Relaxed structures: Im-3m K(100) on Pm-3m Pd3Sn(100)

5 cells of K(100) on 9 of Pd3Sn(100), with [012] along [010]; the film is strained by +1.0% and +1.0% in the plane and −0.8% along its normal. The learned potential PET-MAD placed the film on the substrate, for up to three pairs of terminations. DFT then relaxed up to 6 Å on each side of the interface, with the rest of the substrate held and the rest of the film rigid, and the same atoms of each slab alone.

The interface (K25Pd81Sn27), relaxed in r2SCAN+rVV10:
133
Lattice="11.9792 0 0 0 11.9792 0 0 0 35.84" pbc="T T F"
Pd 1.997 1.998 6.936
Pd 5.99 1.998 6.936
Pd 9.983 1.998 6.936
Pd 1.997 5.991 6.936
Pd 5.99 5.991 6.936
Pd 9.983 5.991 6.936
Pd 1.997 9.984 6.936
Pd 5.99 9.984 6.936
Pd 9.983 9.984 6.936
Sn 3.992 0.001 6.968
Sn 7.985 0.001 6.968
Sn 11.978 0.001 6.968
Sn 3.992 3.994 6.968
Sn 7.985 3.994 6.968
Sn 11.978 3.994 6.968
Sn 3.992 7.987 6.968
Sn 7.985 7.987 6.968
Sn 11.978 7.987 6.968
Pd 1.997 0.002 8.898
Pd 5.99 0.002 8.898
Pd 9.983 0.002 8.898
Pd 3.992 1.998 8.897
Pd 7.985 1.998 8.897
Pd 11.978 1.998 8.897
Pd 1.997 3.995 8.898
Pd 5.99 3.995 8.898
Pd 9.983 3.995 8.898
Pd 3.992 5.991 8.897
Pd 7.985 5.991 8.897
Pd 11.978 5.991 8.897
Pd 1.997 7.988 8.898
Pd 5.99 7.988 8.898
Pd 9.983 7.988 8.898
Pd 3.992 9.984 8.897
Pd 7.985 9.984 8.897
Pd 11.978 9.984 8.897
Sn -0.001 -0.001 10.921
Sn 3.992 -0.001 10.921
Sn 7.985 -0.001 10.921
Pd 1.994 1.996 10.886
Pd 5.987 1.996 10.886
Pd 9.98 1.996 10.886
Sn -0.001 3.992 10.921
Sn 3.992 3.992 10.921
Sn 7.985 3.992 10.921
Pd 1.994 5.99 10.886
Pd 5.987 5.99 10.886
Pd 9.98 5.99 10.886
Sn -0.001 7.985 10.921
Sn 3.992 7.985 10.921
Sn 7.985 7.985 10.921
Pd 1.994 9.983 10.886
Pd 5.987 9.983 10.886
Pd 9.98 9.983 10.886
Pd 5.989 0 12.87
Pd 3.992 1.997 12.872
Pd 7.986 1.995 12.871
Pd 11.977 1.997 12.867
Pd 1.998 3.994 12.874
Pd 5.99 3.993 12.868
Pd 9.978 3.994 12.873
Pd -0.001 5.99 12.868
Pd 3.992 5.99 12.87
Pd 7.984 5.991 12.874
Pd 1.996 7.989 12.869
Pd 5.989 7.985 12.874
Pd 9.982 7.988 12.871
Pd 3.993 9.98 12.873
Pd 7.985 9.981 12.87
Pd 11.977 9.983 12.872
Pd 1.995 11.977 12.869
Pd 9.983 11.978 12.868
Pd 1.989 1.988 14.829
Pd 5.991 1.998 14.832
Pd 9.986 1.988 14.832
Pd 1.997 6 14.833
Pd 5.985 5.985 14.837
Pd 9.985 5.995 14.833
Pd 1.992 9.983 14.836
Pd 5.993 9.983 14.837
Pd 9.982 9.986 14.838
Sn 11.977 0.001 14.914
Sn 3.994 3.995 14.909
Sn 7.982 3.991 14.91
Sn 11.977 3.998 14.893
Sn 0.001 7.99 14.906
Sn 3.993 7.984 14.91
Sn 7.986 7.987 14.911
Sn 3.995 11.975 14.901
Sn 7.987 11.974 14.902
Pd 5.994 0.001 16.781
Pd 9.98 0 16.789
Pd -0.001 2.005 16.78
Pd 3.988 1.983 16.76
Pd 7.989 1.981 16.766
Pd 1.98 3.993 16.752
Pd 5.984 3.988 16.785
Pd 9.996 3.992 16.761
Pd 0 5.997 16.782
Pd 3.988 5.991 16.784
Pd 7.987 5.985 16.772
Pd 1.991 7.991 16.782
Pd 5.991 7.984 16.777
Pd 9.99 7.988 16.776
Pd 3.994 9.987 16.769
Pd 7.986 9.988 16.784
Pd 11.977 9.987 16.786
Pd 1.998 11.977 16.781
K 3.849 3.904 19.212
K 8.063 3.901 19.207
K 0.013 0.072 19.269
K 0 4.065 19.323
K 3.977 8.044 19.277
K 8.031 7.979 19.258
K 11.978 8.041 19.332
K 4.012 11.956 19.297
K 7.986 11.96 19.365
K 5.853 5.436 22.129
K 4.62 1.771 23.674
K 9.412 4.167 23.674
K 2.224 6.563 23.674
K 7.016 8.959 23.674
K 11.807 11.355 23.674
K 8.215 0.568 26.3
K 1.027 2.964 26.3
K 5.819 5.36 26.3
K 10.611 7.755 26.3
K 3.423 10.151 26.3
K 4.621 1.77 28.928
K 9.413 4.166 28.928
K 2.225 6.562 28.928
K 7.017 8.957 28.928
K 11.809 11.353 28.928

The strained slab of Im-3m K(100) alone (K25), relaxed in r2SCAN+rVV10:
25
Lattice="11.9792 0 0 0 11.9792 0 0 0 24" pbc="T T F"
K 9.411 4.093 6.746
K 7.023 8.906 6.748
K 4.613 1.704 6.76
K 2.233 6.508 6.753
K 11.804 11.286 6.755
K 8.195 0.514 9.42
K 1.005 2.905 9.413
K 5.809 5.303 9.411
K 10.588 7.687 9.417
K 3.406 10.092 9.42
K 4.594 1.712 12
K 9.386 4.107 12
K 2.198 6.503 12
K 6.99 8.899 12
K 11.782 11.295 12
K 8.189 0.508 14.627
K 1.002 2.904 14.627
K 5.793 5.3 14.627
K 10.585 7.696 14.627
K 3.397 10.092 14.627
K 4.596 1.71 17.254
K 9.387 4.106 17.254
K 2.2 6.502 17.254
K 6.991 8.898 17.254
K 11.783 11.294 17.254

The interface (K25Pd81Sn27), relaxed in r2SCAN+rVV10:
133
Lattice="11.9792 0 0 0 11.9792 0 0 0 35.84" pbc="T T F"
Pd 1.996 0 6.813
Pd 5.989 0 6.813
Pd 9.982 0 6.813
Pd 0 1.994 6.813
Pd 3.993 1.994 6.813
Pd 7.986 1.994 6.813
Pd 1.996 3.993 6.813
Pd 5.989 3.993 6.813
Pd 9.982 3.993 6.813
Pd 0 5.987 6.813
Pd 3.993 5.987 6.813
Pd 7.986 5.987 6.813
Pd 1.996 7.986 6.813
Pd 5.989 7.986 6.813
Pd 9.982 7.986 6.813
Pd 0 9.98 6.813
Pd 3.993 9.98 6.813
Pd 7.986 9.98 6.813
Sn -0.001 0 8.659
Sn 3.992 0 8.659
Sn 7.985 0 8.659
Pd 1.997 1.996 8.734
Pd 5.99 1.996 8.734
Pd 9.983 1.996 8.734
Sn -0.001 3.993 8.659
Sn 3.992 3.993 8.659
Sn 7.985 3.993 8.659
Pd 1.997 5.99 8.734
Pd 5.99 5.99 8.734
Pd 9.983 5.99 8.734
Sn -0.001 7.986 8.659
Sn 3.992 7.986 8.659
Sn 7.985 7.986 8.659
Pd 1.997 9.983 8.734
Pd 5.99 9.983 8.734
Pd 9.983 9.983 8.734
Pd 1.995 0 10.692
Pd 5.988 0 10.692
Pd 9.981 0 10.692
Pd 0 1.997 10.693
Pd 3.993 1.997 10.693
Pd 7.986 1.997 10.693
Pd 1.995 3.993 10.692
Pd 5.988 3.993 10.692
Pd 9.981 3.993 10.692
Pd 0 5.99 10.693
Pd 3.993 5.99 10.693
Pd 7.986 5.99 10.693
Pd 1.995 7.986 10.692
Pd 5.988 7.986 10.692
Pd 9.981 7.986 10.692
Pd 0 9.983 10.693
Pd 3.993 9.983 10.693
Pd 7.986 9.983 10.693
Sn 3.998 0.004 12.64
Sn 7.984 0.006 12.643
Sn 11.975 0 12.636
Sn 3.998 3.998 12.642
Sn 7.981 3.994 12.645
Sn 11.976 3.992 12.635
Sn 3.996 7.987 12.64
Sn 7.982 7.989 12.642
Sn 11.977 7.986 12.634
Pd 2.001 1.993 12.694
Pd 5.994 2.006 12.701
Pd 9.976 1.992 12.699
Pd 2.009 5.982 12.693
Pd 5.992 5.996 12.703
Pd 9.967 5.982 12.694
Pd 2.004 9.986 12.694
Pd 5.992 9.989 12.701
Pd 9.969 9.983 12.696
Pd 11.972 5.986 14.64
Pd 1.999 7.979 14.647
Pd 1.996 0.001 14.665
Pd 5.995 0.02 14.687
Pd 0 1.996 14.669
Pd 4.007 2.009 14.679
Pd 7.979 2.004 14.692
Pd 1.997 3.979 14.661
Pd 5.991 4.013 14.697
Pd 9.978 3.978 14.672
Pd 4.012 5.994 14.687
Pd 7.972 5.994 14.691
Pd 5.99 8.004 14.691
Pd 9.979 7.979 14.659
Pd 4.008 9.99 14.677
Pd 7.971 9.993 14.689
Pd 11.972 9.982 14.651
Pd 9.981 11.975 14.675
Sn 0.009 0.017 16.648
Sn 3.99 0.025 16.61
Sn 7.993 0.016 16.643
Pd 1.997 1.99 16.637
Sn 3.982 4 16.647
Sn 7.991 4.011 16.648
Pd 1.969 5.975 16.567
Pd 10.006 5.972 16.601
Sn 4 8.003 16.635
Sn 7.981 8.004 16.625
Pd 1.975 9.955 16.582
Pd 9.995 9.955 16.615
Pd 5.995 2.046 16.706
Pd 9.993 1.974 16.65
Sn 11.972 3.987 16.659
Pd 5.987 6.031 16.725
Sn 11.977 7.991 16.654
Pd 5.981 10.038 16.718
K 2.186 6.315 19.424
K 2.294 10.474 19.443
K 9.783 6.556 19.492
K 10.005 10.721 19.508
K 5.931 0.584 19.554
K 1.872 2.462 19.648
K 9.774 2.612 19.631
K 5.949 4.59 19.624
K 6.06 8.6 19.619
K 0.328 8.289 22.248
K 6.378 2.287 23.717
K 11.17 4.683 23.717
K 3.982 7.079 23.717
K 8.774 9.475 23.717
K 1.586 11.871 23.717
K 9.973 1.084 26.343
K 2.785 3.48 26.343
K 7.577 5.876 26.343
K 0.389 8.271 26.343
K 5.181 10.667 26.343
K 6.379 2.286 28.971
K 11.171 4.682 28.971
K 3.983 7.078 28.971
K 8.775 9.473 28.971
K 1.587 11.869 28.971
